Relaxed structures from a DFT study of Cl substituting for Ni at the (011) twin boundary in MnP-type NiSi

They can include metastable forms and reference structures, such as a clean host or a free molecule. Learned potentials proposed many of the starting structures, and made any amorphous part.

A periodic cell (1 Cl, 47 Ni and 48 Si atoms), relaxed in r2SCAN:
96
Lattice="10.2221 0 0 0 10.034 0 0 0 11.1379" pbc="T T T"
Si 9.4 2.492 0.015
Si 9.399 9.027 0.015
Si 4.272 2.417 0.065
Si 4.281 5.76 0.073
Si 9.381 5.76 0.063
Si 4.274 9.102 0.065
Si 1.013 4.15 0.935
Si 1.014 7.369 0.935
Si 1.013 0.743 1.048
Si 6.086 0.744 1.019
Si 6.064 4.113 0.997
Si 6.065 7.407 0.997
Ni 2.595 2.425 1.576
Ni 7.676 2.538 1.57
Ni 2.61 5.76 1.583
Ni 7.699 5.759 1.596
Ni 7.676 8.983 1.57
Ni 2.595 9.097 1.576
Si 8.865 0.743 1.978
Ni 0.077 2.558 2.181
Ni 0.077 8.959 2.182
Ni 5.13 2.409 2.262
Ni 0.045 5.759 2.272
Ni 5.13 5.76 2.281
Ni 5.132 9.111 2.262
Si 3.502 0.744 2.87
Si 3.546 4.083 2.861
Si 8.667 4.105 2.883
Si 3.546 7.438 2.86
Si 8.666 7.414 2.883
Si 6.813 2.391 3.762
Si 1.756 2.466 3.77
Si 1.718 5.76 3.779
Si 6.817 5.758 3.781
Si 1.758 9.054 3.77
Si 6.814 9.127 3.763
Ni 5.191 0.742 4.374
Ni 0.13 4.063 4.382
Ni 5.237 4.076 4.366
Ni 5.236 7.444 4.366
Ni 0.131 7.456 4.381
Cl 9.655 0.74 4.604
Ni 2.664 0.743 5.06
Ni 2.701 4.133 5.062
Ni 7.75 4.08 5.052
Ni 2.703 7.387 5.062
Ni 7.75 7.435 5.051
Ni 7.569 0.744 5.161
Si 4.279 2.427 5.643
Si 4.314 5.759 5.632
Si 9.38 5.759 5.626
Si 4.28 9.092 5.644
Si 9.329 2.647 5.806
Si 9.326 8.87 5.805
Si 1.03 4.115 6.578
Si 6.078 4.081 6.573
Si 1.031 7.405 6.576
Si 6.078 7.44 6.573
Si 6.005 0.742 6.651
Si 1.22 0.743 6.837
Ni 2.62 5.76 7.145
Ni 7.693 5.76 7.14
Ni 7.656 2.417 7.226
Ni 2.629 2.482 7.168
Ni 2.628 9.038 7.167
Ni 7.655 9.103 7.226
Ni 0.05 2.423 7.841
Ni 0.031 5.761 7.82
Ni 5.154 5.76 7.833
Ni 0.05 9.093 7.84
Ni 5.138 2.433 7.874
Ni 5.138 9.088 7.875
Si 3.546 0.743 8.43
Si 3.566 4.114 8.441
Si 8.63 4.111 8.442
Si 3.567 7.407 8.44
Si 8.629 7.409 8.443
Si 8.648 0.742 8.457
Si 1.734 5.76 9.322
Si 6.821 5.759 9.341
Si 1.733 2.421 9.369
Si 6.827 2.413 9.408
Si 1.732 9.098 9.368
Si 6.827 9.105 9.408
Ni 0.123 0.743 9.944
Ni 0.129 4.123 9.888
Ni 5.233 4.095 9.95
Ni 0.13 7.398 9.888
Ni 5.233 7.424 9.95
Ni 5.234 0.743 9.955
Ni 2.663 0.742 10.63
Ni 2.695 4.104 10.606
Ni 7.771 4.117 10.625
Ni 2.695 7.417 10.605
Ni 7.771 7.401 10.625
Ni 7.831 0.742 10.718

A periodic cell (1 Cl, 47 Ni and 48 Si atoms), relaxed in r2SCAN:
96
Lattice="10.2221 0 0 0 10.034 0 0 0 11.1379" pbc="T T T"
Si 1.063 0.815 0.517
Si 6.09 0.814 0.567
Si 1.042 4.23 0.554
Si 6.104 4.176 0.604
Si 1.043 7.432 0.553
Si 6.103 7.487 0.604
Ni 2.637 2.491 1.204
Ni 7.695 2.563 1.174
Ni 2.633 5.832 1.195
Ni 7.731 5.832 1.216
Ni 7.696 9.099 1.174
Ni 2.637 9.174 1.204
Ni 0.163 2.65 1.783
Ni 0.163 9.011 1.782
Ni 5.16 2.477 1.883
Ni 0.054 5.83 1.883
Ni 5.179 5.831 1.894
Ni 5.159 9.185 1.882
Si 8.056 0.813 2.444
Si 3.529 0.815 2.492
Si 3.595 4.185 2.471
Si 8.694 4.16 2.497
Si 3.594 7.479 2.472
Si 8.695 7.503 2.498
Cl 10.111 0.813 2.939
Si 1.866 2.619 3.448
Si 1.688 5.832 3.395
Si 6.869 5.83 3.403
Si 1.865 9.045 3.449
Si 6.802 2.571 3.471
Si 6.8 9.091 3.473
Ni 5.207 0.814 4.019
Ni 0.151 4.082 4.023
Ni 5.255 4.183 4.003
Ni 5.255 7.48 4.003
Ni 0.151 7.581 4.025
Ni 2.716 0.814 4.658
Ni 7.68 0.814 4.722
Ni 7.825 4.191 4.697
Ni 2.722 4.278 4.711
Ni 2.722 7.385 4.711
Ni 7.825 7.469 4.696
Si 9.447 5.83 5.249
Si 9.398 2.407 5.3
Si 4.281 2.516 5.267
Si 4.354 5.831 5.314
Si 4.282 9.146 5.268
Si 9.397 9.254 5.301
Si 0.98 0.814 6.087
Si 6.061 0.814 6.24
Si 1.006 4.162 6.211
Si 6.134 4.162 6.205
Si 1.005 7.5 6.212
Si 6.135 7.5 6.205
Ni 2.606 2.496 6.768
Ni 7.708 2.489 6.791
Ni 2.621 5.832 6.791
Ni 7.743 5.83 6.775
Ni 2.606 9.166 6.768
Ni 7.709 9.175 6.791
Ni 0.062 2.474 7.471
Ni 5.163 2.504 7.469
Ni 0.059 5.83 7.469
Ni 5.179 5.831 7.476
Ni 0.061 9.188 7.471
Ni 5.163 9.157 7.469
Si 3.569 0.814 8.011
Si 3.569 4.16 8.037
Si 8.688 4.152 8.03
Si 3.569 7.503 8.037
Si 8.687 7.51 8.03
Si 8.665 0.815 8.052
Si 1.748 2.486 8.961
Si 6.849 2.489 8.984
Si 1.748 5.83 8.956
Si 6.871 5.831 8.959
Si 1.748 9.177 8.961
Si 6.85 9.172 8.983
Ni 0.141 0.816 9.534
Ni 5.248 0.814 9.539
Ni 0.143 4.162 9.544
Ni 5.255 4.168 9.55
Ni 0.143 7.501 9.543
Ni 5.255 7.494 9.55
Ni 2.733 0.814 10.204
Ni 2.717 4.165 10.22
Ni 7.802 4.17 10.23
Ni 2.717 7.497 10.219
Ni 7.802 7.491 10.23
Ni 7.812 0.814 10.251
Si 4.304 2.497 10.812
Si 9.407 2.497 10.809
Si 4.31 5.831 10.82
Si 9.399 5.831 10.81
Si 4.304 9.165 10.812
Si 9.408 9.166 10.809

A periodic cell (48 Ni and 48 Si atoms), relaxed in r2SCAN:
96
Lattice="10.2221 0 0 0 10.034 0 0 0 11.1379" pbc="T T T"
Si 1.01 0.814 0.615
Si 6.121 0.814 0.616
Si 1.01 4.159 0.615
Si 6.121 4.159 0.615
Si 1.01 7.504 0.615
Si 6.121 7.503 0.615
Ni 2.612 2.487 1.203
Ni 7.723 2.487 1.203
Ni 2.612 5.832 1.203
Ni 7.723 5.832 1.203
Ni 2.612 9.177 1.203
Ni 7.723 9.177 1.203
Ni 0.057 2.486 1.883
Ni 5.168 2.486 1.884
Ni 0.057 5.831 1.884
Ni 5.168 5.831 1.884
Ni 0.057 9.176 1.883
Ni 5.168 9.175 1.884
Si 3.566 0.815 2.472
Si 8.678 0.815 2.472
Si 3.566 4.159 2.472
Si 8.677 4.159 2.472
Si 3.566 7.504 2.472
Si 8.677 7.504 2.472
Si 1.738 2.486 3.4
Si 6.849 2.486 3.4
Si 1.738 5.831 3.4
Si 6.849 5.831 3.4
Si 1.738 9.176 3.4
Si 6.849 9.176 3.4
Ni 0.136 0.815 3.988
Ni 5.246 0.815 3.988
Ni 0.136 4.159 3.987
Ni 5.247 4.16 3.987
Ni 0.136 7.504 3.987
Ni 5.247 7.504 3.987
Ni 2.692 0.814 4.669
Ni 7.803 0.814 4.668
Ni 2.692 4.159 4.669
Ni 7.803 4.159 4.669
Ni 2.692 7.504 4.669
Ni 7.803 7.504 4.669
Si 4.294 2.487 5.256
Si 9.405 2.487 5.256
Si 4.294 5.831 5.256
Si 9.405 5.831 5.256
Si 4.294 9.176 5.256
Si 9.405 9.176 5.256
Si 1.01 0.814 6.184
Si 6.121 0.814 6.184
Si 1.01 4.159 6.184
Si 6.121 4.159 6.184
Si 1.01 7.503 6.184
Si 6.121 7.503 6.184
Ni 2.612 2.487 6.772
Ni 7.723 2.487 6.772
Ni 2.612 5.832 6.772
Ni 7.723 5.832 6.772
Ni 2.612 9.177 6.772
Ni 7.723 9.176 6.772
Ni 0.057 2.486 7.453
Ni 5.168 2.486 7.453
Ni 0.057 5.831 7.453
Ni 5.168 5.831 7.453
Ni 0.057 9.175 7.453
Ni 5.168 9.175 7.453
Si 3.566 0.815 8.041
Si 8.677 0.815 8.04
Si 3.566 4.159 8.041
Si 8.677 4.159 8.041
Si 3.566 7.504 8.041
Si 8.677 7.504 8.041
Si 1.738 2.486 8.969
Si 6.849 2.487 8.969
Si 1.738 5.831 8.969
Si 6.849 5.831 8.969
Si 1.738 9.176 8.969
Si 6.849 9.176 8.969
Ni 0.136 0.815 9.556
Ni 5.247 0.815 9.556
Ni 0.136 4.159 9.557
Ni 5.247 4.16 9.556
Ni 0.136 7.504 9.557
Ni 5.247 7.504 9.556
Ni 2.692 0.814 10.238
Ni 7.802 0.814 10.237
Ni 2.692 4.159 10.238
Ni 7.803 4.159 10.238
Ni 2.692 7.503 10.238
Ni 7.803 7.503 10.238
Si 4.294 2.487 10.825
Si 9.405 2.486 10.825
Si 4.294 5.831 10.825
Si 9.405 5.831 10.825
Si 4.294 9.176 10.825
Si 9.405 9.176 10.825

A periodic cell (1 Cl, 79 Ni and 80 Si atoms), relaxed in r2SCAN with the first 24 atoms held:
160
Lattice="5.111 6.4961 0 -5.111 6.4961 0 0 0 28.746" pbc="T T T"
Ni 1.278 2.086 0
Ni -1.278 2.733 0
Ni -1.278 5.334 0
Ni 3.833 5.334 0
Ni -3.833 5.981 0
Ni 1.278 5.981 0
Ni 1.278 8.582 0
Ni -1.278 9.229 0
Si -0.401 0.762 0.951
Si 0.401 4.01 0.951
Si -0.401 7.258 0.951
Si 0.401 10.507 0.951
Si -2.846 5.54 1.96
Si 2.265 5.54 1.96
Si -2.265 8.788 1.96
Si 2.846 8.788 1.96
Si -0.291 2.292 26.787
Si 0.291 5.54 26.787
Si -0.291 8.788 26.787
Si 0.291 12.036 26.787
Si -2.956 4.011 27.796
Si 2.155 4.01 27.796
Si -2.155 7.258 27.796
Si 2.956 7.258 27.796
Ni -1.218 4.21 2.666
Ni -3.894 7.46 2.669
Ni 1.217 7.46 2.67
Ni -1.218 10.707 2.67
Ni 1.315 3.662 3.06
Ni -1.318 6.909 3.062
Ni 3.793 6.91 3.058
Ni 1.316 10.159 3.06
Si -0.348 2.342 3.818
Si 0.343 5.59 3.818
Si -0.346 8.838 3.819
Si 0.344 12.088 3.816
Si -2.185 3.982 4.764
Si 2.923 3.978 4.766
Si -2.931 7.229 4.769
Si 2.184 7.228 4.766
Ni 1.234 2.683 5.557
Ni -1.246 5.929 5.554
Ni 3.869 5.929 5.553
Ni 1.242 9.181 5.556
Ni -1.321 2.094 5.893
Ni -3.8 5.341 5.887
Ni 1.315 5.339 5.888
Ni -1.321 8.587 5.887
Si 0.353 0.792 6.662
Si -0.375 4.045 6.664
Si 0.362 7.291 6.652
Si -0.37 10.532 6.656
Si -2.209 5.669 7.624
Si 2.931 5.654 7.624
Si -2.924 8.904 7.621
Si 2.2 8.909 7.626
Ni 1.245 4.357 8.366
Ni -1.239 7.623 8.38
Ni 3.866 7.597 8.415
Ni 1.225 10.844 8.383
Ni -1.328 3.774 8.746
Ni -3.813 7.019 8.73
Ni 1.337 7.023 8.719
Ni -1.313 10.264 8.733
Si -0.339 5.737 9.434
Si 0.357 2.481 9.514
Si 0.368 8.947 9.534
Si -0.37 12.199 9.551
Si -2.961 4.056 10.456
Si 2.19 4.092 10.462
Si -2.23 7.331 10.466
Si 2.874 7.337 10.497
Ni -3.887 5.985 11.246
Ni -1.235 9.259 11.217
Ni -1.273 2.789 11.268
Ni 1.223 6.015 11.28
Ni -1.307 5.43 11.429
Ni 1.318 2.232 11.576
Ni 3.756 5.433 11.652
Ni 1.304 8.698 11.665
Si -0.389 0.908 12.278
Si 0.271 4.129 12.395
Si -0.345 7.333 12.402
Si 0.269 10.608 12.435
Si -2.595 5.116 13.169
Si -2.137 9.075 13.279
Si 2.112 5.696 13.41
Si 2.995 8.874 13.467
Cl -3.397 6.885 14.207
Ni -1.28 10.864 14.339
Ni 1.264 3.736 14.361
Ni 3.809 6.946 14.357
Ni 1.27 7.58 14.42
Ni 1.283 10.133 14.412
Ni -1.245 7.002 14.474
Ni -1.269 4.221 14.76
Si -0.272 2.261 15.386
Si 0.412 5.664 15.395
Si -0.443 8.939 15.364
Si 0.242 12.071 15.485
Si 2.85 7.362 16.349
Si 2.254 4.117 16.356
Si -2.902 4.191 16.41
Si -2.119 7.42 16.593
Ni 1.223 8.734 17.089
Ni 1.248 2.203 17.177
Ni -1.191 5.438 17.163
Ni 3.844 5.429 17.241
Ni -1.311 2.795 17.426
Ni 1.336 6.014 17.499
Ni -3.814 6.057 17.487
Ni -1.294 9.316 17.537
Si -0.378 0.875 18.259
Si 0.373 4.075 18.278
Si -0.297 7.354 18.296
Si 0.386 10.605 18.291
Si -2.197 5.723 19.227
Si 2.205 8.965 19.187
Si 2.905 5.727 19.281
Si -2.913 8.981 19.258
Ni -1.244 3.777 19.997
Ni -3.874 7.028 20.002
Ni 1.24 7.031 20.024
Ni -1.226 10.281 20.017
Ni 1.311 4.363 20.376
Ni -1.309 7.609 20.361
Ni 3.787 7.617 20.355
Ni 1.326 10.849 20.368
Si 0.352 2.416 21.12
Si -0.366 5.661 21.122
Si 0.366 8.912 21.125
Si -0.352 12.168 21.127
Si -2.183 4.038 22.085
Si 2.928 4.044 22.09
Si -2.92 7.29 22.079
Si 2.196 7.286 22.096
Ni -1.236 2.091 22.861
Ni -3.868 5.34 22.858
Ni 1.24 5.338 22.863
Ni -1.237 8.587 22.856
Ni 1.314 2.682 23.187
Ni -1.316 5.929 23.189
Ni 3.801 5.928 23.199
Ni 1.318 9.18 23.192
Si 0.375 0.732 23.981
Si -0.372 3.979 23.981
Si 0.371 7.227 23.979
Si -0.369 10.473 23.981
Si -2.9 5.59 24.93
Si 2.211 5.591 24.932
Si -2.21 8.838 24.927
Si 2.902 8.839 24.931
Ni 1.24 3.662 25.685
Ni -1.239 6.91 25.686
Ni 3.873 6.91 25.688
Ni 1.24 10.159 25.688
Ni -1.337 4.211 26.08
Ni -3.771 7.46 26.078
Ni 1.337 7.46 26.076
Ni -1.337 10.707 26.076

A periodic cell (1 Cl, 79 Ni and 80 Si atoms), relaxed in r2SCAN with the first 24 atoms held:
160
Lattice="5.111 6.4961 0 -5.111 6.4961 0 0 0 28.746" pbc="T T T"
Ni 1.278 2.086 0
Ni -1.278 2.733 0
Ni -1.278 5.334 0
Ni 3.833 5.334 0
Ni -3.833 5.981 0
Ni 1.278 5.981 0
Ni 1.278 8.582 0
Ni -1.278 9.229 0
Si -0.401 0.762 0.951
Si 0.401 4.01 0.951
Si -0.401 7.258 0.951
Si 0.401 10.507 0.951
Si -2.846 5.54 1.96
Si 2.265 5.54 1.96
Si -2.265 8.788 1.96
Si 2.846 8.788 1.96
Si -0.291 2.292 26.787
Si 0.291 5.54 26.787
Si -0.291 8.788 26.787
Si 0.291 12.036 26.787
Si -2.956 4.011 27.796
Si 2.155 4.01 27.796
Si -2.155 7.258 27.796
Si 2.956 7.258 27.796
Ni -1.212 4.218 2.662
Ni -3.891 7.462 2.666
Ni 1.218 7.462 2.674
Ni -1.215 10.714 2.673
Ni 1.324 3.673 3.059
Ni -1.313 6.913 3.058
Ni 3.798 6.914 3.063
Ni 1.317 10.165 3.056
Si -0.338 2.354 3.809
Si 0.345 5.595 3.829
Si -0.352 8.849 3.82
Si 0.352 12.094 3.827
Si -2.171 4.004 4.761
Si 2.936 4.017 4.774
Si 2.192 7.25 4.771
Si -2.91 7.252 4.761
Ni 1.24 9.214 5.53
Ni 1.254 2.717 5.55
Ni -1.235 5.949 5.569
Ni 3.879 5.956 5.572
Ni -1.3 2.128 5.869
Ni -3.772 5.365 5.897
Ni 1.313 5.361 5.904
Ni -1.321 8.631 5.903
Si 0.413 0.837 6.632
Si 0.355 7.331 6.643
Si -0.355 4.055 6.699
Si -0.345 10.565 6.686
Si 2.9 5.688 7.638
Si 2.188 8.942 7.586
Si -2.903 8.994 7.641
Si -2.161 5.704 7.659
Ni 3.907 7.664 8.273
Ni -1.232 7.671 8.441
Ni 1.273 10.872 8.406
Ni 1.215 4.416 8.476
Ni -3.743 7.107 8.728
Ni 1.308 7.068 8.687
Ni -1.339 3.79 8.766
Ni -1.258 10.315 8.789
Si -0.291 12.316 9.384
Si 0.304 2.471 9.615
Si -0.383 5.772 9.565
Si 0.433 8.97 9.602
Si 2.873 7.481 10.322
Si 2.224 3.851 10.392
Si -2.938 4.173 10.539
Si -2.224 7.389 10.534
Ni -1.305 2.78 11.279
Ni 3.896 5.482 11.306
Ni -3.871 6.09 11.332
Ni -1.196 9.289 11.29
Ni -1.372 5.549 11.662
Ni 1.315 8.861 11.749
Ni 1.276 2.288 11.791
Cl 1.786 5.637 11.8
Si -0.358 0.849 12.41
Si -0.324 7.468 12.402
Si 0.172 10.716 12.513
Si -0.203 3.934 12.784
Si -2.965 5.63 13.441
Si -2.13 8.947 13.451
Si 2.908 8.907 13.468
Si 2.219 5.59 13.966
Ni -1.306 6.924 14.347
Ni 1.264 3.629 14.448
Ni 3.849 6.98 14.446
Ni -3.836 7.57 14.39
Ni 1.243 10.193 14.407
Ni 1.257 7.569 14.458
Ni -1.365 4.28 14.725
Ni -1.257 10.777 14.674
Si -0.39 2.341 15.443
Si -0.387 8.823 15.414
Si 0.413 12.172 15.389
Si 0.283 5.671 15.455
Si -2.289 7.315 16.346
Si 2.851 7.357 16.431
Si -2.957 4.077 16.454
Si 2.212 4.092 16.466
Ni 1.218 2.163 17.155
Ni -1.271 5.387 17.184
Ni 3.881 5.415 17.154
Ni 1.193 8.63 17.187
Ni -1.336 2.745 17.52
Ni -3.813 5.98 17.516
Ni 1.292 5.976 17.521
Ni -1.328 9.209 17.497
Si -0.368 0.803 18.281
Si 0.341 4.043 18.301
Si -0.396 7.271 18.282
Si 0.329 10.536 18.294
Si 2.906 5.674 19.234
Si -2.929 8.918 19.237
Si -2.218 5.673 19.255
Si 2.176 8.923 19.253
Ni -1.255 3.729 20.022
Ni -3.891 6.976 20.024
Ni 1.224 6.975 20.016
Ni -1.256 10.226 20.021
Ni 1.306 4.311 20.372
Ni -1.336 7.564 20.36
Ni 3.78 7.563 20.358
Ni 1.298 10.809 20.373
Si 0.347 2.368 21.125
Si -0.373 5.621 21.126
Si 0.342 8.862 21.128
Si -0.378 12.115 21.126
Si -2.199 4.012 22.096
Si 2.915 4.012 22.098
Si -2.93 7.258 22.094
Si 2.18 7.26 22.09
Ni -1.248 2.063 22.859
Ni -3.882 5.314 22.861
Ni 1.231 5.314 22.861
Ni -1.249 8.557 22.865
Ni 1.306 2.658 23.19
Ni -1.322 5.902 23.196
Ni 3.788 5.904 23.195
Ni 1.305 9.152 23.192
Si 0.364 0.709 23.981
Si -0.378 3.954 23.982
Si 0.365 7.203 23.981
Si -0.377 10.451 23.982
Si -2.905 5.582 24.931
Si 2.207 5.583 24.931
Si -2.215 8.832 24.933
Si 2.896 8.83 24.931
Ni 1.236 3.656 25.687
Ni -1.243 6.904 25.687
Ni 3.869 6.903 25.688
Ni 1.237 10.152 25.687
Ni -1.339 4.207 26.078
Ni -3.776 7.455 26.077
Ni 1.335 7.455 26.076
Ni -1.339 10.704 26.077

A periodic cell (1 Cl, 79 Ni and 80 Si atoms), relaxed in r2SCAN with the first 24 atoms held:
160
Lattice="5.111 6.4961 0 -5.111 6.4961 0 0 0 28.746" pbc="T T T"
Ni 1.278 2.086 0
Ni -1.278 2.733 0
Ni -1.278 5.334 0
Ni 3.833 5.334 0
Ni -3.833 5.981 0
Ni 1.278 5.981 0
Ni 1.278 8.582 0
Ni -1.278 9.229 0
Si -0.401 0.762 0.951
Si 0.401 4.01 0.951
Si -0.401 7.258 0.951
Si 0.401 10.507 0.951
Si -2.846 5.54 1.96
Si 2.265 5.54 1.96
Si -2.265 8.788 1.96
Si 2.846 8.788 1.96
Si -0.291 2.292 26.787
Si 0.291 5.54 26.787
Si -0.291 8.788 26.787
Si 0.291 12.036 26.787
Si -2.956 4.011 27.796
Si 2.155 4.01 27.796
Si -2.155 7.258 27.796
Si 2.956 7.258 27.796
Ni -1.218 4.209 2.671
Ni -3.892 7.458 2.676
Ni 1.22 7.46 2.672
Ni -1.213 10.708 2.67
Ni 1.32 3.663 3.064
Ni -1.316 6.91 3.061
Ni 3.799 6.91 3.062
Ni 1.32 10.16 3.061
Si -0.344 2.343 3.822
Si 0.345 5.591 3.81
Si -0.338 8.838 3.814
Si 0.348 12.085 3.83
Si -2.187 3.981 4.77
Si 2.943 3.98 4.767
Si -2.923 7.225 4.772
Si 2.192 7.225 4.769
Ni 1.25 2.688 5.551
Ni -1.236 5.926 5.561
Ni 3.878 5.926 5.57
Ni 1.245 9.178 5.568
Ni -1.317 2.085 5.901
Ni -3.789 5.343 5.91
Ni 1.319 5.33 5.87
Ni -1.307 8.586 5.88
Si -0.369 4.031 6.649
Si 0.374 7.285 6.648
Si 0.374 0.812 6.663
Si -0.358 10.528 6.685
Si -2.155 5.656 7.64
Si 2.882 5.686 7.619
Si -2.88 8.925 7.616
Si 2.188 8.899 7.64
Ni 1.221 4.362 8.347
Ni -1.199 7.605 8.377
Ni 1.287 10.842 8.423
Ni 3.862 7.622 8.479
Ni -3.735 7.046 8.718
Ni 1.293 7.013 8.728
Ni -1.315 3.754 8.753
Ni -1.305 10.291 8.783
Si -0.293 12.223 9.255
Si 0.405 2.495 9.511
Si -0.339 5.69 9.564
Si 0.375 8.987 9.625
Si -2.1 7.336 10.438
Si 2.604 7.656 10.446
Si -2.849 4.14 10.534
Si 2.183 4.142 10.452
Ni -1.278 9.202 11.244
Ni -1.196 2.787 11.329
Ni -3.667 6.146 11.281
Ni 1.252 6.06 11.339
Ni 1.401 2.29 11.529
Cl 4.448 5.798 11.536
Ni -1.281 5.464 11.681
Ni 1.281 8.917 11.84
Si 0.391 4.181 12.403
Si -0.315 7.409 12.427
Si -0.031 1.215 12.731
Si -0.239 10.362 12.779
Si -2.92 5.766 13.444
Si -2.255 8.983 13.435
Si 2.981 8.976 13.449
Si 2.132 5.749 13.517
Ni 1.298 10.285 14.329
Ni 1.234 3.773 14.444
Ni -1.28 4.405 14.426
Ni -1.291 7.055 14.411
Ni 1.26 7.691 14.414
Ni 3.813 7.037 14.452
Ni -3.824 7.637 14.642
Ni -1.372 10.897 14.639
Si -0.427 2.502 15.441
Si 0.367 5.763 15.38
Si -0.379 8.959 15.414
Si 0.365 12.184 15.377
Si -2.848 4.164 16.346
Si 2.176 4.193 16.445
Si -2.227 7.442 16.427
Si 2.832 7.442 16.409
Ni -1.237 5.503 17.143
Ni 3.865 5.494 17.126
Ni 1.205 2.248 17.154
Ni 1.21 8.758 17.157
Ni -1.343 2.821 17.533
Ni -3.807 6.062 17.467
Ni 1.289 6.073 17.511
Ni -1.322 9.331 17.5
Si -0.37 0.869 18.266
Si 0.334 4.131 18.289
Si -0.371 7.389 18.281
Si 0.352 10.641 18.264
Si -2.205 5.744 19.218
Si 2.903 5.739 19.22
Si -2.927 8.994 19.227
Si 2.169 8.994 19.242
Ni -1.254 3.795 20.015
Ni -3.882 7.044 20.002
Ni 1.226 7.041 20.013
Ni -1.248 10.295 20.005
Ni 3.783 7.627 20.345
Ni 1.307 10.883 20.348
Ni 1.306 4.378 20.362
Ni -1.33 7.628 20.357
Si 0.351 2.43 21.116
Si -0.375 5.681 21.121
Si 0.351 8.934 21.121
Si -0.373 12.18 21.114
Si -2.203 4.052 22.085
Si 2.917 4.053 22.082
Si -2.929 7.299 22.082
Si 2.182 7.3 22.083
Ni -1.246 2.103 22.849
Ni -3.881 5.353 22.853
Ni 1.232 5.351 22.852
Ni -1.245 8.599 22.852
Ni 1.309 2.692 23.186
Ni -1.323 5.939 23.192
Ni 3.791 5.94 23.187
Ni 1.307 9.186 23.193
Si 0.364 0.743 23.978
Si -0.376 3.988 23.977
Si 0.364 7.236 23.979
Si -0.376 10.485 23.979
Si -2.907 5.593 24.927
Si 2.207 5.592 24.925
Si -2.212 8.84 24.925
Si 2.9 8.841 24.925
Ni 1.237 3.663 25.686
Ni -1.242 6.91 25.687
Ni 3.87 6.911 25.687
Ni 1.237 10.16 25.687
Ni -1.339 4.212 26.075
Ni -3.775 7.461 26.076
Ni 1.337 7.461 26.075
Ni -1.34 10.709 26.077
